Relaxed structures: I4/mmm Gd2BiO2(001) on Fm-3m CaO(100)

4 cells of Gd2BiO2(001) on 5 of CaO(100), with [100] along [01-3]; the film is strained by −2.4% and −2.4% in the plane and +1.5% along its normal. The learned potential PET-MAD placed the film on the substrate, for up to three pairs of terminations. DFT then relaxed up to 6 Å on each side of the interface, with the rest of the substrate held and the rest of the film rigid, and the same atoms of each slab alone.

The interface (8 Bi, 40 Ca, 16 Gd and 56 O atoms), relaxed in r2SCAN+rVV10:
120
Lattice="3.3892 6.7783 0 -6.7783 3.3892 0 0 0 44.8" pbc="T T F"
Ca -1.694 1.692 6.766
O -3.39 3.386 6.798
O -0.001 3.386 6.798
Ca -5.083 5.081 6.766
Ca -1.694 5.081 6.766
Ca 1.696 5.081 6.766
O -3.39 6.775 6.798
O -0.001 6.775 6.798
O 3.389 6.775 6.798
Ca -1.694 8.47 6.766
O -1.695 1.694 9.142
Ca -6.778 3.388 9.132
Ca -3.389 3.388 9.132
Ca 0.001 3.388 9.132
O -5.085 5.084 9.142
O -1.695 5.084 9.142
O 1.694 5.084 9.142
Ca -3.389 6.777 9.132
Ca 0.001 6.777 9.132
O -1.695 8.473 9.142
O 0 0 11.524
Ca -1.695 1.695 11.524
O -3.389 3.389 11.524
O 0 3.389 11.524
Ca -5.084 5.084 11.524
Ca -1.695 5.084 11.524
Ca 1.695 5.084 11.524
O -3.389 6.778 11.524
O 0 6.778 11.524
Ca -1.695 8.473 11.524
Ca 0 0 13.921
O -1.695 1.695 13.921
Ca -3.389 3.389 13.921
Ca 0 3.389 13.921
O -5.084 5.084 13.921
O -1.695 5.084 13.921
O 1.695 5.084 13.921
Ca -3.389 6.778 13.921
Ca 0 6.778 13.921
O -1.695 8.473 13.921
O 0 0 16.317
Ca -1.695 1.695 16.317
O -3.389 3.389 16.317
O 0 3.389 16.317
Ca -5.084 5.084 16.317
Ca -1.695 5.084 16.317
Ca 1.695 5.084 16.317
O -3.389 6.778 16.317
O 0 6.778 16.317
Ca -1.695 8.473 16.317
Ca 0 0 18.714
O -1.695 1.695 18.714
Ca -3.389 3.389 18.714
Ca 0 3.389 18.714
O -5.084 5.084 18.714
O -1.695 5.084 18.714
O 1.695 5.084 18.714
Ca -3.389 6.778 18.714
Ca 0 6.778 18.714
O -1.695 8.473 18.714
Ca -1.693 1.694 21.095
O -6.777 3.39 21.103
O -3.389 3.389 21.103
O 0 3.39 21.109
Ca -5.083 5.085 21.095
Ca -1.695 5.084 21.095
Ca 1.695 5.085 21.095
O -3.389 6.78 21.103
O 0 6.778 21.103
Ca -1.694 8.473 21.091
O -1.677 1.686 23.424
O -5.075 5.101 23.423
O -1.703 5.068 23.424
O 1.68 5.093 23.424
O -1.693 8.473 23.411
Ca -3.394 3.389 23.457
Ca 0.001 3.39 23.458
Ca -3.384 6.781 23.458
Ca -0.001 6.783 23.457
Ca -3.387 10.163 23.459
Bi -2.857 2.429 26.775
Bi -5.784 3.866 26.783
Bi -0.901 6.279 26.784
Bi -3.832 7.714 26.788
Gd 0.051 3.378 29.267
Gd -3.339 5.073 29.316
Gd 1.746 6.767 29.316
Gd -1.645 8.462 29.406
O -0.789 1.699 30.443
O -1.629 4.218 30.443
O 0.891 5.057 30.443
O -5.048 5.927 30.443
O -4.175 3.401 30.532
O -2.502 6.745 30.533
O 0.073 7.604 30.532
O -3.361 9.32 30.533
Gd -2.467 2.539 31.661
Gd -5.889 4.249 31.661
Gd -0.788 5.896 31.661
Gd -4.21 7.606 31.661
Bi 0.051 3.378 33.861
Bi -3.338 5.073 33.861
Bi 1.746 6.767 33.861
Bi -1.644 8.462 33.861
Gd -2.492 2.534 35.961
Gd -5.881 4.229 35.961
Gd -0.797 5.924 35.961
Gd -4.186 7.618 35.961
O -0.796 1.687 37.195
O -4.185 3.382 37.195
O -1.642 4.231 37.196
O 0.899 5.076 37.195
O -5.031 5.926 37.196
O -2.49 6.771 37.195
O 0.053 7.621 37.196
O -3.336 9.315 37.196
Gd 0.052 3.384 38.213
Gd -3.337 5.078 38.213
Gd 1.747 6.773 38.213
Gd -1.642 8.467 38.213

The strained slab of I4/mmm Gd2BiO2(001) alone (8 Bi, 16 Gd and 16 O atoms), relaxed in r2SCAN+rVV10:
40
Lattice="3.3892 6.7783 0 -6.7783 3.3892 0 0 0 25.6" pbc="T T F"
Bi -2.845 2.387 6.986
Bi -5.762 3.844 6.983
Bi -0.419 6.057 6.983
Bi -4.282 7.987 6.986
Gd 0.07 3.393 9.534
Gd -3.339 5.048 9.534
Gd 1.753 6.759 9.602
Gd -1.633 8.46 9.601
O -0.774 1.704 10.719
O -4.169 3.388 10.75
O -1.634 4.221 10.687
O 0.9 5.053 10.749
O -5.023 5.915 10.687
O -2.494 6.737 10.719
O 0.06 7.61 10.781
O -3.329 9.304 10.781
Gd -2.467 2.539 11.905
Gd -5.869 4.24 11.905
Gd -0.801 5.902 11.905
Gd -4.178 7.59 11.905
Bi 0.061 3.373 14.112
Bi -3.329 5.067 14.112
Bi 1.755 6.762 14.112
Bi -1.634 8.456 14.112
Gd -2.482 2.529 16.211
Gd -5.871 4.223 16.211
Gd -0.788 5.918 16.211
Gd -4.177 7.613 16.211
O -0.786 1.682 17.446
O -4.175 3.376 17.446
O -1.632 4.226 17.447
O 0.909 5.071 17.446
O -5.021 5.92 17.447
O -2.481 6.765 17.446
O 0.062 7.615 17.447
O -3.327 9.31 17.447
Gd 0.062 3.378 18.464
Gd -3.327 5.072 18.464
Gd 1.757 6.767 18.464
Gd -1.633 8.462 18.464

The interface (8 Bi, 40 Ca, 16 Gd and 56 O atoms), relaxed in r2SCAN+rVV10:
120
Lattice="3.3892 6.7783 0 -6.7783 3.3892 0 0 0 44.8" pbc="T T F"
Ca -1.694 1.692 6.753
O -3.39 3.386 6.784
O -0.001 3.386 6.784
Ca -5.083 5.081 6.753
Ca -1.694 5.081 6.753
Ca 1.696 5.081 6.753
O -3.39 6.775 6.784
O -0.001 6.775 6.784
O 3.389 6.775 6.784
Ca -1.694 8.47 6.753
O -1.695 1.694 9.129
Ca -6.778 3.388 9.119
Ca -3.389 3.388 9.119
Ca 0.001 3.388 9.119
O -5.085 5.084 9.129
O -1.695 5.084 9.129
O 1.694 5.084 9.129
Ca -3.389 6.777 9.119
Ca 0.001 6.777 9.119
O -1.695 8.473 9.129
O 0 0 11.511
Ca -1.695 1.695 11.511
O -3.389 3.389 11.511
O 0 3.389 11.511
Ca -5.084 5.084 11.511
Ca -1.695 5.084 11.511
Ca 1.695 5.084 11.511
O -3.389 6.778 11.511
O 0 6.778 11.511
Ca -1.695 8.473 11.511
Ca 0 0 13.908
O -1.695 1.695 13.908
Ca -3.389 3.389 13.908
Ca 0 3.389 13.908
O -5.084 5.084 13.908
O -1.695 5.084 13.908
O 1.695 5.084 13.908
Ca -3.389 6.778 13.908
Ca 0 6.778 13.908
O -1.695 8.473 13.908
O 0 0 16.304
Ca -1.695 1.695 16.304
O -3.389 3.389 16.304
O 0 3.389 16.304
Ca -5.084 5.084 16.304
Ca -1.695 5.084 16.304
Ca 1.695 5.084 16.304
O -3.389 6.778 16.304
O 0 6.778 16.304
Ca -1.695 8.473 16.304
Ca 0 0 18.701
O -1.695 1.695 18.701
Ca -3.389 3.389 18.701
Ca 0 3.389 18.701
O -5.084 5.084 18.701
O -1.695 5.084 18.701
O 1.695 5.084 18.701
Ca -3.389 6.778 18.701
Ca 0 6.778 18.701
O -1.695 8.473 18.701
Ca -1.694 1.692 21.09
O -3.385 3.394 21.096
O -0.009 3.395 21.103
Ca -5.089 5.088 21.082
Ca -1.692 5.091 21.099
Ca 1.688 5.081 21.1
O -3.389 6.781 21.104
O 0.003 6.774 21.111
O 3.386 6.77 21.097
Ca -1.691 8.47 21.087
O -1.689 1.69 23.422
Ca -3.395 3.405 23.442
O -5.097 5.083 23.387
O -1.677 8.482 23.412
Ca -0.018 3.374 23.476
O -1.71 5.107 23.472
O 1.689 5.06 23.468
Ca -3.399 6.784 23.461
Ca 0.009 6.788 23.489
Ca -3.374 10.154 23.454
Gd 1.404 4.218 27.248
Gd -1.992 5.877 27.241
Gd -0.314 0.832 27.294
Gd -3.71 2.486 27.286
O -3.689 6.74 28.335
O -2.007 1.661 28.385
O 0.549 2.52 28.358
O -5.393 3.353 28.368
O -2.847 4.198 28.35
O -0.302 5.046 28.351
O 2.236 5.896 28.372
O -1.16 7.575 28.364
Gd -1.15 3.365 29.612
Gd -4.534 5.055 29.601
Gd 0.535 6.731 29.617
Gd -2.853 8.428 29.61
Bi -0.307 0.811 31.738
Bi -3.696 2.506 31.738
Bi 1.387 4.2 31.738
Bi -2.002 5.895 31.738
Gd -1.162 3.357 33.983
Gd -4.551 5.051 33.983
Gd 0.532 6.746 33.983
Gd -2.857 8.441 33.983
O -2.007 1.661 35.087
O 0.535 2.509 35.088
O -5.396 3.356 35.087
O -2.855 4.203 35.088
O -0.312 5.05 35.087
O 2.229 5.898 35.088
O -3.701 6.745 35.087
O -1.16 7.592 35.088
Gd -0.313 0.813 36.245
Gd -3.702 2.507 36.245
Gd 1.381 4.202 36.245
Gd -2.008 5.896 36.245
Bi -1.165 3.362 38.702
Bi -4.554 5.056 38.702
Bi 0.529 6.751 38.702
Bi -2.86 8.445 38.702

The strained slab of I4/mmm Gd2BiO2(001) alone (8 Bi, 16 Gd and 16 O atoms), relaxed in r2SCAN+rVV10:
40
Lattice="3.3892 6.7783 0 -6.7783 3.3892 0 0 0 25.6" pbc="T T F"
Gd -0.325 0.816 7.049
Gd -3.714 2.51 7.049
Gd 1.37 4.205 7.049
Gd -2.019 5.9 7.049
O -2.02 1.663 8.126
O 0.522 2.51 8.126
O -5.409 3.357 8.126
O -2.867 4.205 8.126
O -0.325 5.052 8.126
O 2.217 5.9 8.126
O -3.714 6.747 8.127
O -1.172 7.594 8.126
Gd -1.172 3.357 9.396
Gd -4.561 5.052 9.396
Gd 0.522 6.747 9.396
Gd -2.867 8.441 9.396
Bi -0.325 0.815 11.491
Bi -3.715 2.509 11.491
Bi 1.369 4.204 11.491
Bi -2.02 5.898 11.491
Gd -1.18 3.361 13.736
Gd -4.57 5.055 13.736
Gd 0.514 6.75 13.736
Gd -2.875 8.444 13.736
O -2.025 1.665 14.84
O 0.516 2.512 14.841
O -5.414 3.36 14.84
O -2.873 4.207 14.841
O -0.33 5.054 14.84
O 2.211 5.902 14.841
O -3.719 6.749 14.84
O -1.178 7.596 14.841
Gd -0.331 0.816 15.998
Gd -3.721 2.511 15.998
Gd 1.363 4.206 15.998
Gd -2.026 5.9 15.998
Bi -1.183 3.365 18.455
Bi -4.573 5.06 18.455
Bi 0.511 6.755 18.455
Bi -2.878 8.449 18.455
